Relaxed point defects in SmBiS3 (Pnma)

Each is one defect in a periodic cell, named by the atoms that it adds and removes. Nearby atoms may have rearranged, and its site needn't be the most stable one. Unless it was free, the lattice is the bulk crystal's, which may come from another functional.

One S vacancy (Bi12S35Sm12, charge +2), relaxed in r2SCAN+rVV10:
59
Lattice="0 0 10.819 10.9492 0 0 0 12.0738 0" pbc="T T T"
Bi 3.567 3.299 0.006
Bi 3.575 10.804 0.007
Bi 3.591 7.053 0.407
S 9.627 3.067 0.669
S 9.689 7.052 0.657
S 9.629 11.035 0.671
S 5.885 2.969 1.417
S 5.887 11.118 1.414
S 6.009 7.046 1.474
Sm 0.126 5.041 1.905
Sm 0.127 9.068 1.906
Sm 10.853 1.016 1.955
S 3.039 5.023 2.073
S 3.041 9.081 2.076
S 8.464 1.001 3.33
S 8.518 5.022 3.306
S 8.519 9.055 3.309
Sm 5.577 5.004 3.506
Sm 5.575 9.073 3.509
Sm 5.679 1.002 3.56
S 0.56 2.99 3.952
S 0.527 7.045 3.996
S 0.557 11.1 3.959
S 4.164 2.939 4.668
S 4.177 7.039 4.701
S 4.17 11.145 4.673
Bi 9.081 3.049 5.103
Bi 9.026 7.041 5.069
Bi 9.077 11.034 5.108
Bi 1.931 1.005 5.813
Bi 1.904 5.043 5.771
Bi 1.906 9.041 5.77
S 6.735 5.032 6.045
S 6.735 9.064 6.046
S 6.815 1.015 6.077
S 10.469 1.005 6.935
S 10.441 4.996 6.893
S 10.443 9.09 6.889
Sm 5.377 2.998 7.221
Sm 5.349 7.048 7.218
Sm 5.381 11.096 7.221
S 2.438 7.048 7.532
S 2.481 3.026 7.574
S 2.483 11.069 7.572
S 7.923 3.031 8.707
S 7.871 7.035 8.736
S 7.928 11.042 8.708
Sm 10.818 7.037 8.922
Sm 10.854 2.971 8.992
Sm 10.856 11.097 8.995
S 4.93 1.002 9.294
S 4.982 5.017 9.35
S 4.984 9.069 9.351
S 1.285 5.023 10.16
S 1.288 9.054 10.164
S 1.405 1.008 10.469
Bi 7.287 1.004 10.464
Bi 7.448 4.99 10.533
Bi 7.453 9.081 10.531

One S vacancy (Bi12S35Sm12, charge -2), relaxed in r2SCAN+rVV10:
59
Lattice="0 0 10.819 10.9492 0 0 0 12.0738 0" pbc="T T T"
Bi 3.61 7.181 0.346
Bi 3.597 11.493 0.54
S 9.619 2.988 0.63
S 9.724 6.994 0.689
S 9.736 11.061 0.668
Bi 2.876 2.846 0.756
S 5.989 2.981 1.519
S 6.026 7.083 1.463
S 6.069 11.11 1.467
Sm 0.163 9.042 1.838
Sm 0.145 1.081 1.868
Sm 0.178 4.943 1.869
S 3.048 9.151 2.109
S 3.004 5.253 2.166
S 8.554 0.991 3.322
S 8.538 5.005 3.305
S 8.548 9.042 3.282
Sm 5.708 1.031 3.501
Sm 5.575 5.001 3.464
Sm 5.597 9.088 3.513
S 0.554 11.078 3.935
S 0.472 2.982 4.011
S 0.514 7.026 3.97
S 4.158 2.968 4.689
S 4.224 11.141 4.698
S 4.252 7.069 4.752
Bi 9.002 3.037 5.135
Bi 9.046 7.036 5.061
Bi 9.076 11.041 5.076
Bi 1.92 5.02 5.683
Bi 1.944 9.026 5.701
Bi 1.913 0.991 5.752
S 6.717 4.987 6.017
S 6.785 9.089 6.031
S 6.762 1.037 6.068
S 10.448 5.004 6.846
S 10.475 9.025 6.841
S 10.445 0.964 6.885
Sm 5.297 3.021 7.31
Sm 5.407 7.042 7.285
Sm 5.382 11.078 7.282
S 2.413 3.015 7.496
S 2.457 7.024 7.485
S 2.467 11.036 7.495
S 7.884 3.029 8.676
S 7.988 7.008 8.683
S 7.971 11.073 8.693
Sm 10.806 2.979 8.931
Sm 10.853 6.973 8.967
Sm 10.869 10.996 8.952
S 4.965 0.965 9.31
S 4.931 5.08 9.285
S 5.018 9.027 9.287
S 1.302 0.965 10.123
S 1.298 4.949 10.129
S 1.291 8.977 10.12
Bi 7.391 9.062 10.408
Bi 7.306 1.066 10.503
Bi 7.258 4.996 10.453

One S vacancy (Bi12S35Sm12, charge -1, atomic moments summing to 0.7 μB), relaxed in r2SCAN+rVV10:
59
Lattice="0 0 10.819 10.9492 0 0 0 12.0738 0" pbc="T T T"
Bi 3.599 7.122 0.321
Bi 3.407 2.886 0.649
Bi 3.539 11.34 0.614
S 9.655 3.005 0.66
S 9.681 7.041 0.674
S 9.682 11.067 0.665
S 5.955 2.984 1.49
S 6.013 7.062 1.455
S 6.036 11.101 1.482
Sm 0.141 9.058 1.85
Sm 0.107 1.02 1.854
Sm 0.129 5.026 1.852
S 3.013 5.131 2.137
S 3.032 9.067 2.127
S 8.53 0.996 3.305
S 8.521 5.015 3.289
S 8.53 9.047 3.289
Sm 5.677 1.008 3.538
Sm 5.578 5.018 3.509
Sm 5.593 9.074 3.516
S 0.527 2.992 3.937
S 0.544 11.087 3.932
S 0.516 7.036 3.959
S 4.18 2.972 4.702
S 4.233 7.056 4.742
S 4.201 11.123 4.705
Bi 9.045 3.032 5.086
Bi 9.047 7.039 5.064
Bi 9.061 11.042 5.082
Bi 1.919 5.018 5.711
Bi 1.923 9.032 5.709
Bi 1.907 0.99 5.762
S 6.747 5 6.035
S 6.762 9.101 6.041
S 6.76 1.016 6.087
S 10.449 5.01 6.836
S 10.453 9.047 6.834
S 10.438 0.989 6.872
Sm 5.327 3.026 7.296
Sm 5.396 7.05 7.269
Sm 5.344 11.072 7.299
S 2.43 3.023 7.507
S 2.454 7.037 7.49
S 2.445 11.048 7.505
S 7.91 3.013 8.678
S 7.974 7.032 8.673
S 7.929 11.073 8.689
Sm 10.837 2.996 8.954
Sm 10.848 7.009 8.958
Sm 10.856 11.032 8.956
S 4.956 5.087 9.287
S 4.99 9.007 9.299
S 4.925 1.003 9.36
S 1.273 5 10.143
S 1.28 9.015 10.136
S 1.288 0.983 10.167
Bi 7.304 5.03 10.413
Bi 7.352 9.05 10.435
Bi 7.32 1.012 10.455

One Sm vacancy (Bi12S36Sm11, charge -3), relaxed in r2SCAN+rVV10:
59
Lattice="0 0 10.819 10.9492 0 0 0 12.0738 0" pbc="T T T"
Bi 3.62 7.042 0.319
Bi 3.535 2.924 0.356
Bi 3.54 11.16 0.357
S 9.562 3.091 0.6
S 9.565 11.01 0.594
S 9.725 7.052 0.708
S 6.003 3.045 1.447
S 6.006 11.049 1.445
S 6.002 7.045 1.48
Sm 0.103 4.95 1.864
Sm 0.104 9.161 1.864
S 3.113 1.008 2.142
S 3.029 5.03 2.107
S 3.03 9.072 2.107
S 8.512 1.005 3.269
S 8.494 5.038 3.311
S 8.498 9.042 3.313
Sm 5.637 1.001 3.529
Sm 5.58 5.034 3.536
Sm 5.582 9.045 3.535
S 0.481 7.048 3.945
S 0.527 3.075 4.02
S 0.528 11.021 4.021
S 4.204 3.006 4.722
S 4.205 11.074 4.722
S 4.213 7.042 4.758
Bi 9.054 2.974 5.027
Bi 9.056 11.11 5.03
Bi 9.049 7.042 5.128
Bi 1.853 1.018 5.62
Bi 1.858 5.008 5.709
Bi 1.863 9.094 5.706
S 6.699 1.016 6.113
S 6.721 5.03 6.081
S 6.72 9.073 6.08
S 10.416 1.011 6.827
S 10.434 5.052 6.901
S 10.434 9.039 6.895
Sm 5.309 3.036 7.294
Sm 5.351 7.054 7.326
Sm 5.311 11.074 7.293
S 2.411 3.011 7.473
S 2.451 7.054 7.533
S 2.415 11.094 7.47
S 7.889 2.983 8.666
S 7.992 7.041 8.705
S 7.889 11.1 8.667
Sm 10.843 2.984 8.975
Sm 10.872 7.042 8.972
Sm 10.846 11.1 8.968
S 4.979 1.011 9.396
S 4.967 5.031 9.361
S 4.971 9.061 9.361
S 1.272 1.008 10.119
S 1.287 4.999 10.161
S 1.291 9.089 10.16
Bi 7.486 1.009 10.547
Bi 7.497 4.935 10.504
Bi 7.496 9.147 10.501

One Sm vacancy (Bi12S36Sm11, charge -2, atomic moments summing to 0.7 μB), loosely relaxed in r2SCAN+rVV10:
59
Lattice="0 0 10.819 10.9492 0 0 0 12.0738 0" pbc="T T T"
Bi 3.631 7.044 0.319
Bi 3.592 2.975 0.389
Bi 3.592 11.109 0.386
S 9.625 3.027 0.584
S 9.626 11.064 0.583
S 9.747 7.049 0.715
S 6.027 3.048 1.466
S 6.01 7.048 1.481
S 6.027 11.047 1.464
Sm 0.121 4.938 1.858
Sm 0.12 9.162 1.861
S 3.062 1.008 2.11
S 3.04 5.044 2.117
S 3.04 9.056 2.117
S 8.489 1.001 3.266
S 8.5 5.022 3.29
S 8.503 9.057 3.29
Sm 5.607 1.006 3.539
Sm 5.581 5.042 3.55
Sm 5.583 9.044 3.55
S 0.522 3.081 4.024
S 0.506 7.041 3.966
S 0.524 11.009 4.026
S 4.181 3.014 4.737
S 4.182 11.073 4.731
S 4.201 7.044 4.762
Bi 9.044 2.967 5.017
Bi 9.046 11.11 5.02
Bi 9.042 7.038 5.089
Bi 1.84 1.019 5.584
Bi 1.847 5.006 5.724
Bi 1.853 9.098 5.726
S 6.687 1.017 6.116
S 6.729 5.031 6.086
S 6.724 9.078 6.083
S 10.415 1.014 6.834
S 10.412 5.088 6.885
S 10.415 9.003 6.884
Sm 5.305 3.034 7.299
Sm 5.358 7.056 7.316
Sm 5.306 11.079 7.296
S 2.395 2.956 7.501
S 2.459 7.051 7.543
S 2.402 11.146 7.498
S 7.871 2.991 8.674
S 7.991 7.044 8.727
S 7.872 11.094 8.674
Sm 10.783 3.059 8.909
Sm 10.785 11.027 8.908
Sm 10.89 7.04 8.983
S 4.965 1.013 9.402
S 4.99 5.039 9.376
S 4.993 9.056 9.373
S 1.245 1.01 10.072
S 1.301 4.981 10.153
S 1.301 9.105 10.155
Bi 7.476 1.007 10.546
Bi 7.499 4.951 10.505
Bi 7.495 9.137 10.503

One Bi vacancy (Bi11S36Sm12, charge -3), loosely relaxed in r2SCAN+rVV10:
59
Lattice="0 0 10.819 10.9492 0 0 0 12.0738 0" pbc="T T T"
Bi 3.572 3.037 0.291
Bi 3.553 7.052 0.309
Bi 3.572 11.068 0.292
S 9.694 2.986 0.617
S 9.645 7.048 0.649
S 9.688 11.107 0.612
S 5.994 3.013 1.446
S 5.995 11.085 1.443
S 5.973 7.048 1.453
Sm 0.145 1.008 1.928
Sm 0.079 5.021 1.91
Sm 0.081 9.08 1.908
S 3.047 1.019 2.074
S 3.028 5.043 2.092
S 3.031 9.062 2.091
S 8.498 1.008 3.313
S 8.467 5.015 3.295
S 8.471 9.058 3.299
Sm 5.533 1.003 3.568
Sm 5.597 5.025 3.551
Sm 5.603 9.055 3.552
S 0.526 3.027 3.932
S 0.504 7.047 3.898
S 0.53 11.059 3.932
S 4.191 3.05 4.702
S 4.208 7.043 4.718
S 4.189 11.032 4.693
Bi 9.069 7.04 4.994
Bi 9.147 2.939 5.135
Bi 9.155 11.155 5.129
Bi 1.953 4.872 5.81
Bi 1.96 9.2 5.822
S 6.688 1.016 6.077
S 6.722 5.041 6.101
S 6.726 9.064 6.102
S 10.378 1.007 6.872
S 10.439 5.017 6.873
S 10.435 9.065 6.865
Sm 5.28 11.088 7.243
Sm 5.286 3.018 7.252
Sm 5.332 7.056 7.263
S 2.445 7.043 7.511
S 2.499 3.105 7.592
S 2.499 10.989 7.59
S 7.888 3.035 8.705
S 7.911 7.039 8.704
S 7.882 11.043 8.702
Sm 10.88 2.962 8.865
Sm 10.841 7.035 8.942
Sm 10.883 11.098 8.865
S 4.957 1.004 9.373
S 4.974 5.041 9.371
S 4.971 9.053 9.377
S 1.309 1 10.17
S 1.236 5.036 10.194
S 1.236 9.041 10.195
Bi 7.4 0.999 10.459
Bi 7.381 5.027 10.497
Bi 7.381 9.055 10.495

One interstitial S atom (Bi12S37Sm12, charge -2), relaxed in r2SCAN+rVV10:
61
Lattice="0 0 10.819 10.9492 0 0 0 12.0738 0" pbc="T T T"
Bi 3.289 3.03 0.093
Bi 3.583 7.061 0.299
Bi 3.59 11.061 0.3
S 9.709 7.114 0.647
S 9.709 11.013 0.647
S 9.668 3.022 0.671
S 5.644 3.035 1.085
S 6.004 7.043 1.406
S 6.006 11.067 1.414
Sm 0.085 0.981 1.923
Sm 0.079 5.076 1.928
Sm 0.18 9.066 1.898
S 2.996 1.016 2.036
S 2.989 5.035 2.035
S 3.106 9.06 2.095
S 7.353 3.002 3.033
S 8.6 9.049 3.348
S 8.659 0.564 3.424
Sm 5.594 1.036 3.439
Sm 5.602 4.973 3.424
S 8.651 5.465 3.422
Sm 5.683 9.039 3.527
S 0.466 3.019 3.92
S 0.645 7.122 4.026
S 0.64 10.988 4.033
S 4.099 3.013 4.704
S 4.246 7.065 4.708
S 4.247 11.017 4.712
Bi 8.901 3.02 4.991
Bi 9.165 7.162 5.201
Bi 9.163 10.936 5.193
Bi 2.061 9.077 5.716
Bi 1.898 1.03 5.765
Bi 1.91 5.05 5.757
S 6.723 1.03 6.05
S 6.732 5.009 6.051
S 6.797 9.056 6.073
S 10.467 0.962 6.915
S 10.474 5.077 6.913
S 10.65 9.052 6.975
Sm 5.311 3.025 7.201
Sm 5.396 7.035 7.234
Sm 5.394 11.08 7.234
S 2.417 3.028 7.55
S 2.533 7.001 7.539
S 2.53 11.125 7.535
S 7.872 3.003 8.679
S 7.947 7.023 8.698
S 7.945 11.071 8.699
Sm 10.759 3.013 8.912
Sm 10.873 7.052 8.948
Sm 10.874 11.05 8.95
S 4.93 0.973 9.284
S 4.925 5.059 9.276
S 4.994 9.051 9.325
S 1.202 1.003 10.16
S 1.192 5.029 10.166
S 1.361 9.054 10.185
Bi 7.299 1.028 10.471
Bi 7.287 4.963 10.47
Bi 7.416 9.034 10.451

One interstitial S atom (Bi12S37Sm12, charge -1, atomic moments summing to 0.7 μB), relaxed in r2SCAN+rVV10:
61
Lattice="0 0 10.819 10.9492 0 0 0 12.0738 0" pbc="T T T"
Bi 3.39 3.002 0.179
Bi 3.596 6.995 0.323
Bi 3.546 11.017 0.281
S 9.715 11.024 0.584
S 9.677 3.087 0.66
S 9.708 7.105 0.674
S 5.768 2.979 1.19
S 6.023 6.988 1.421
S 5.941 11.011 1.381
Sm 0.046 1.018 1.879
Sm 0.127 5.089 1.926
Sm 0.171 9.088 1.88
S 2.967 0.993 2.044
S 3.045 4.99 2.079
S 3.075 9.018 2.095
S 8.402 0.412 3.08
S 7.616 2.763 3.255
S 8.571 9.067 3.328
S 8.634 5.393 3.445
Sm 5.544 0.971 3.453
Sm 5.696 4.874 3.451
Sm 5.643 8.978 3.511
S 0.421 3.023 3.965
S 0.612 7.133 4
S 0.533 11.082 3.988
S 4.138 2.986 4.723
S 4.288 6.943 4.701
S 4.223 10.972 4.706
Bi 9.037 11.06 5.145
Bi 9.148 7.245 5.177
Bi 8.983 3.362 5.301
Bi 1.862 1.134 5.704
Bi 1.988 5.134 5.721
Bi 1.996 9.178 5.721
S 6.742 0.962 6.04
S 6.746 4.975 6.089
S 6.781 9.032 6.053
S 10.432 1.052 6.875
S 10.552 5.183 6.939
S 10.559 9.123 6.918
Sm 5.328 2.96 7.235
Sm 5.363 11.046 7.238
Sm 5.393 7.024 7.259
S 2.431 3.075 7.521
S 2.526 7.095 7.507
S 2.489 11.166 7.503
S 7.904 2.961 8.679
S 7.959 7.01 8.693
S 7.925 11.026 8.676
Sm 10.807 3.072 8.931
Sm 10.866 11.107 8.904
Sm 10.884 7.106 8.974
S 4.932 0.947 9.304
S 4.939 5.015 9.288
S 4.976 9.018 9.329
S 1.208 1.051 10.146
S 1.26 5.083 10.18
S 1.344 9.103 10.156
Bi 7.331 4.946 10.441
Bi 7.32 0.932 10.461
Bi 7.394 9.007 10.454

One interstitial Sm atom (Bi12S36Sm13, charge +3), loosely relaxed in r2SCAN+rVV10:
61
Lattice="0 0 10.819 10.9492 0 0 0 12.0738 0" pbc="T T T"
Bi 3.581 3.02 0.401
Bi 3.533 7.054 0.384
Bi 3.581 11.09 0.395
Sm 7.619 1.004 0.707
S 9.653 2.924 0.655
S 9.632 7.046 0.669
S 9.655 11.159 0.663
S 5.949 7.04 1.535
S 5.966 3.03 1.619
S 5.966 11.056 1.616
Sm 0.085 5.029 1.899
Sm 0.091 9.067 1.901
Sm 0.222 1.011 1.983
S 3.075 1.015 2.192
S 2.993 4.965 2.154
S 2.994 9.139 2.151
S 8.49 5.054 3.292
S 8.495 9.018 3.29
S 8.423 0.999 3.399
Sm 5.53 5.04 3.574
Sm 5.533 9.043 3.568
Sm 5.535 1.001 3.653
S 0.528 7.039 3.947
S 0.521 3.033 3.976
S 0.518 11.051 3.978
S 4.096 7.045 4.746
S 4.206 2.959 4.893
S 4.209 11.115 4.892
Bi 9.103 3.208 5.095
Bi 9.053 7.039 5.082
Bi 9.097 10.866 5.099
Bi 1.957 5.09 5.714
Bi 1.957 9.023 5.723
Bi 2.089 1.016 5.769
S 6.664 5.082 6.035
S 6.675 9.008 6.032
S 6.751 1.015 6.295
S 10.497 5.049 6.804
S 10.498 9.04 6.809
S 10.428 1.004 6.927
Sm 5.291 7.05 7.294
Sm 5.324 3.157 7.449
S 2.407 7.049 7.544
Sm 5.332 10.942 7.452
S 2.474 3.02 7.572
S 2.479 11.083 7.574
Bi 8.103 1.018 8.416
S 8.111 3.656 8.482
S 8.102 10.44 8.497
S 7.843 7.041 8.767
Sm 10.792 7.032 8.94
Sm 0.012 3.063 8.972
Sm 0.003 11.006 8.972
S 5.471 1.01 9.49
S 4.917 5.084 9.47
S 4.913 9.002 9.469
S 1.359 0.996 10.239
S 1.278 5.065 10.201
S 1.279 9.007 10.197
Bi 7.359 5.147 10.564
Bi 7.357 8.937 10.563

One interstitial Sm atom (Bi12S36Sm13, charge +2, atomic moments summing to 0.7 μB), loosely relaxed in r2SCAN+rVV10:
61
Lattice="0 0 10.819 10.9492 0 0 0 12.0738 0" pbc="T T T"
Bi 3.591 3.027 0.384
Bi 3.541 7.053 0.36
Bi 3.597 11.079 0.379
Sm 7.652 1.006 0.661
S 9.674 2.958 0.707
S 9.641 7.047 0.679
S 9.674 11.13 0.714
S 5.937 7.042 1.541
S 5.978 3.027 1.603
S 5.982 11.059 1.607
Sm 0.096 5.036 1.916
Sm 0.103 9.061 1.918
Sm 0.221 1.014 1.994
S 3.002 4.98 2.134
S 3.007 9.125 2.132
S 3.063 1.015 2.175
S 8.493 5.056 3.31
S 8.498 9.017 3.307
S 8.457 1 3.385
Sm 5.504 1.005 3.637
Sm 5.531 5.04 3.572
Sm 5.536 9.043 3.569
S 0.521 3.038 4
S 0.529 7.039 3.968
S 0.521 11.05 3.997
S 4.098 7.045 4.751
S 4.157 3.007 4.853
S 4.16 11.07 4.85
Bi 9.089 3.168 5.104
Bi 9.052 7.039 5.106
Bi 9.086 10.905 5.106
Bi 1.954 5.077 5.735
Bi 1.954 9.033 5.739
Bi 2.082 1.018 5.797
S 6.669 5.091 6.035
S 6.68 9 6.035
S 6.621 1.014 6.129
S 10.494 5.041 6.826
S 10.495 9.048 6.83
S 10.46 1.004 6.913
Sm 5.291 7.049 7.299
Sm 5.335 3.128 7.39
Sm 5.339 10.974 7.389
S 2.478 3.024 7.593
S 2.415 7.05 7.561
S 2.481 11.078 7.592
Bi 8.141 1.009 8.434
S 8.104 3.656 8.511
S 8.097 10.434 8.524
S 7.845 7.042 8.773
Sm 10.794 7.032 8.945
Sm 10.931 3.041 9.003
Sm 10.926 11.025 9.003
S 5.48 1.01 9.455
S 4.93 5.07 9.458
S 4.929 9.016 9.457
S 1.358 0.996 10.243
S 1.27 5.061 10.205
S 1.275 9.01 10.201
Bi 7.365 5.14 10.57
Bi 7.364 8.941 10.574

One interstitial Bi atom (Bi13S36Sm12, charge +5), loosely relaxed in r2SCAN+rVV10:
61
Lattice="0 0 10.819 10.9492 0 0 0 12.0738 0" pbc="T T T"
Bi 3.456 7.126 0.318
Bi 3.532 3.144 0.421
Bi 3.518 11.163 0.36
S 9.557 11.129 0.528
S 9.698 2.978 0.674
S 9.62 7.04 0.698
Bi 7.708 1.082 0.924
S 5.924 7.052 1.478
S 5.936 11.145 1.526
S 5.938 3.087 1.628
Sm 0.224 1.008 1.928
Sm 0.123 5.055 1.939
Sm 0.044 9.082 1.884
S 3.002 9.153 2.11
S 3.024 1.052 2.182
S 3.019 5.085 2.19
S 8.512 5.057 3.298
S 8.42 9.037 3.349
S 8.368 1.028 3.399
Sm 5.533 9.143 3.417
Sm 5.571 5.111 3.625
Sm 5.446 1.027 3.653
S 0.557 7.082 3.928
S 0.544 11.064 3.915
S 0.498 3.022 3.997
S 4.179 3.056 4.843
S 4.355 7.253 4.882
S 4.226 11.036 4.852
Bi 9.111 7.014 5.064
Bi 9.191 10.918 5.083
Bi 9.082 3.267 5.18
Bi 1.966 5.049 5.727
Bi 2 8.989 5.69
Bi 1.916 1.08 5.762
S 6.732 5.127 6.08
S 6.732 0.98 6.258
S 7.009 9.224 6.577
S 10.49 5.046 6.808
S 10.505 9.036 6.777
S 10.382 1.02 6.919
Sm 5.293 3.166 7.358
S 2.436 3.052 7.547
S 2.414 7.041 7.541
Sm 5.334 7.032 7.467
S 2.365 11.082 7.519
Sm 5.094 11.063 7.452
S 7.822 10.211 8.212
S 8.07 3.503 8.513
Bi 7.804 0.971 8.567
S 7.858 6.931 8.822
Sm 10.908 11.01 8.875
Sm 10.939 3.024 8.963
Sm 10.807 7.026 8.964
S 5.234 1.063 9.35
S 4.916 5.04 9.476
S 4.879 9.022 9.478
S 1.333 0.958 10.194
S 1.28 5.044 10.216
S 1.24 9.036 10.194
Bi 7.332 5.044 10.638
Bi 7.31 8.792 10.631

One interstitial Bi atom (Bi13S36Sm12, charge +3), loosely relaxed in r2SCAN+rVV10:
61
Lattice="0 0 10.819 10.9492 0 0 0 12.0738 0" pbc="T T T"
Bi 3.584 7.15 0.325
Bi 3.581 10.958 0.315
S 9.573 3.027 0.637
S 9.668 7.079 0.664
S 9.67 11.05 0.666
S 6.016 7.08 1.438
S 6.011 11.023 1.431
S 5.698 3.007 1.533
Sm 0.008 0.986 1.903
Sm 0.011 5.069 1.905
Sm 0.135 9.068 1.9
S 3.084 9.055 2.108
Bi 3.095 2.999 2.215
S 2.829 0.373 2.384
S 2.836 5.639 2.375
S 8.488 0.973 3.303
S 8.483 5.044 3.301
S 8.531 9.046 3.332
Sm 5.649 0.866 3.501
Sm 5.642 5.143 3.498
Sm 5.639 9.05 3.576
S 0.544 3.021 3.909
S 0.431 7.073 4.054
S 0.432 11.042 4.062
S 4.151 3.003 4.576
S 4.237 7.097 4.85
S 4.241 11.001 4.855
Bi 9.001 3.008 5.031
Bi 8.96 7.072 5.178
Bi 8.958 11.014 5.179
Bi 1.845 5.315 5.65
Bi 1.838 0.744 5.663
Bi 1.898 9.062 5.799
S 6.758 1.011 6.023
S 6.757 5.028 6.023
S 6.818 9.051 6.129
S 10.431 0.991 6.856
S 10.434 5.045 6.857
S 10.402 9.062 6.914
Sm 5.46 3.017 7.195
Sm 5.376 7.052 7.325
Sm 5.381 11.057 7.321
S 2.565 3.032 7.412
S 2.424 7.077 7.566
S 2.421 11.049 7.567
S 7.854 3.005 8.71
S 7.917 6.97 8.742
S 7.923 11.121 8.738
Sm 10.654 3.01 8.871
Sm 10.825 7.043 8.94
Sm 10.826 11.058 8.948
S 4.969 1.002 9.292
S 4.973 5.024 9.285
S 4.982 9.054 9.36
Bi 3.174 3.026 9.888
S 1.229 1.087 10.176
S 1.224 4.951 10.176
S 1.297 9.053 10.183
Bi 7.364 1.002 10.518
Bi 7.366 5.023 10.521
Bi 7.399 9.053 10.505

One interstitial Bi atom (Bi13S36Sm12, charge +4, atomic moments summing to 0.7 μB), loosely relaxed in r2SCAN+rVV10:
61
Lattice="0 0 10.819 10.9492 0 0 0 12.0738 0" pbc="T T T"
Bi 3.59 7.163 0.286
Bi 3.598 10.938 0.277
S 9.567 3.022 0.655
S 9.658 7.073 0.658
S 9.663 11.053 0.664
S 6.009 7.062 1.422
S 6.012 11.031 1.423
S 5.708 3.013 1.536
Sm 0 0.986 1.921
Sm 10.946 5.065 1.914
Sm 0.123 9.062 1.898
S 3.081 9.054 2.1
Bi 3.136 3.009 2.234
S 2.888 0.4 2.431
S 2.859 5.618 2.414
S 8.501 0.978 3.315
S 8.494 5.048 3.314
S 8.528 9.045 3.332
Sm 5.687 0.887 3.502
Sm 5.676 5.135 3.506
Sm 5.639 9.039 3.519
S 0.543 3.021 3.918
S 0.435 7.06 4.055
S 0.439 11.049 4.057
S 4.161 3.007 4.586
S 4.21 7.086 4.786
S 4.222 11.008 4.775
Bi 9.009 3.017 5.049
Bi 8.959 7.076 5.174
Bi 8.96 11.019 5.169
Bi 1.811 0.774 5.694
Bi 1.823 5.284 5.68
Bi 1.875 9.058 5.799
S 6.756 1.003 6.036
S 6.757 5.041 6.035
S 6.759 9.06 6.103
S 10.418 0.997 6.874
S 10.424 5.037 6.872
S 10.396 9.059 6.918
Sm 5.474 3.023 7.209
Sm 5.356 7.047 7.3
Sm 5.361 11.07 7.305
S 2.566 3.026 7.418
S 2.425 7.074 7.564
S 2.428 11.049 7.561
S 7.861 3.006 8.709
S 7.899 6.992 8.727
S 7.906 11.102 8.728
Sm 10.655 3.009 8.9
Sm 10.821 7.037 8.942
Sm 10.824 11.056 8.948
S 4.966 0.993 9.295
S 4.97 5.034 9.287
S 4.969 9.053 9.366
Bi 3.175 3.023 9.888
S 1.252 1.076 10.206
S 1.242 4.952 10.2
S 1.298 9.049 10.182
Bi 7.37 0.991 10.509
Bi 7.371 5.04 10.506
Bi 7.409 9.053 10.512

One interstitial Bi atom (Bi13S36Sm12, charge +2, atomic moments summing to 0.7 μB), relaxed in r2SCAN+rVV10:
61
Lattice="0 0 10.819 10.9492 0 0 0 12.0738 0" pbc="T T T"
Bi 3.582 7.14 0.34
Bi 3.58 10.968 0.331
S 9.585 3.029 0.629
S 9.673 7.078 0.653
S 9.673 11.052 0.654
S 6.009 7.064 1.449
S 6.005 11.036 1.446
S 5.758 3.01 1.575
Sm 0.014 0.985 1.896
Sm 0.017 5.076 1.899
Sm 0.133 9.068 1.898
Bi 3.135 3.007 2.139
S 3.081 9.053 2.112
S 2.823 0.382 2.38
S 2.832 5.635 2.379
S 8.485 0.978 3.303
S 8.48 5.042 3.301
S 8.512 9.049 3.311
Sm 5.644 0.89 3.553
Sm 5.641 5.122 3.555
Sm 5.644 9.046 3.577
S 0.529 3.021 3.893
S 0.424 7.086 4.03
S 0.426 11.031 4.034
S 4.248 3.006 4.699
S 4.247 7.103 4.856
S 4.251 10.993 4.856
Bi 8.992 3.01 5.04
Bi 8.968 7.071 5.153
Bi 8.967 11.017 5.155
Bi 1.859 5.244 5.643
Bi 1.851 0.818 5.651
Bi 1.903 9.068 5.782
S 6.777 1.007 6.067
S 6.777 5.03 6.068
S 6.824 9.05 6.129
S 10.42 0.981 6.833
S 10.422 5.061 6.832
S 10.406 9.057 6.894
Sm 5.409 3.017 7.229
S 2.416 3.032 7.319
Sm 5.385 7.053 7.331
Sm 5.389 11.05 7.326
S 2.427 7.062 7.55
S 2.429 11.071 7.55
S 7.85 3.003 8.71
S 7.919 6.984 8.748
S 7.924 11.102 8.745
Sm 10.655 3.015 8.841
Sm 10.828 7.046 8.925
Sm 10.828 11.051 8.926
S 4.971 0.979 9.307
S 4.972 5.045 9.306
S 4.986 9.05 9.365
Bi 3.139 3.018 9.925
S 1.215 1.076 10.159
S 1.216 4.959 10.163
S 1.295 9.053 10.173
Bi 7.365 0.999 10.521
Bi 7.363 5.018 10.522
Bi 7.397 9.048 10.52

S in place of one Sm atom (Bi12S37Sm11, charge +1), loosely relaxed in r2SCAN+rVV10:
60
Lattice="0 0 10.819 10.9492 0 0 0 12.0738 0" pbc="T T T"
Bi 3.536 7.051 0.333
Bi 3.628 3.012 0.47
Bi 3.628 11.081 0.472
S 9.816 2.643 0.674
S 9.711 7.05 0.713
S 9.795 11.442 0.66
S 0.056 1.003 1.08
S 6.047 3.042 1.493
S 5.961 7.043 1.451
S 6.049 11.046 1.497
Sm 0.138 9.103 1.946
Sm 0.143 5.003 1.955
S 3.037 5.059 2.147
S 3.114 1.013 2.166
S 3.034 9.042 2.15
S 8.497 4.986 3.239
S 8.498 9.086 3.241
S 8.512 0.997 3.294
Sm 5.636 1.001 3.582
Sm 5.586 5.028 3.584
Sm 5.584 9.045 3.585
S 0.537 7.048 3.942
S 0.542 3.082 4.024
S 0.542 11.002 4.023
S 4.2 3.013 4.764
S 4.179 7.037 4.752
S 4.198 11.065 4.764
Bi 9.057 2.974 5.018
Bi 9.051 7.033 5.017
Bi 9.053 11.101 5.018
Bi 1.895 1.014 5.554
Bi 1.877 5.001 5.772
Bi 1.877 9.097 5.769
S 6.752 1.012 6.147
S 6.761 5.043 6.094
S 6.758 9.059 6.094
S 10.443 1.004 6.81
S 10.404 5.106 6.881
S 10.406 8.976 6.877
Sm 5.356 3.032 7.293
Sm 5.331 7.052 7.268
Sm 5.351 11.07 7.293
S 2.414 2.945 7.514
S 2.413 11.158 7.513
S 2.456 7.044 7.591
S 7.912 7.038 8.717
S 7.931 3.045 8.771
Sm 10.805 3.063 8.763
S 7.925 11.031 8.772
Sm 10.798 11.005 8.762
Sm 10.871 7.036 8.999
S 4.91 1.008 9.37
S 4.934 5.048 9.385
S 4.934 9.036 9.385
S 1.264 0.996 10.173
S 1.189 4.929 10.208
S 1.201 9.149 10.204
Bi 7.29 1.003 10.467
Bi 7.298 5.114 10.487
Bi 7.298 8.961 10.493
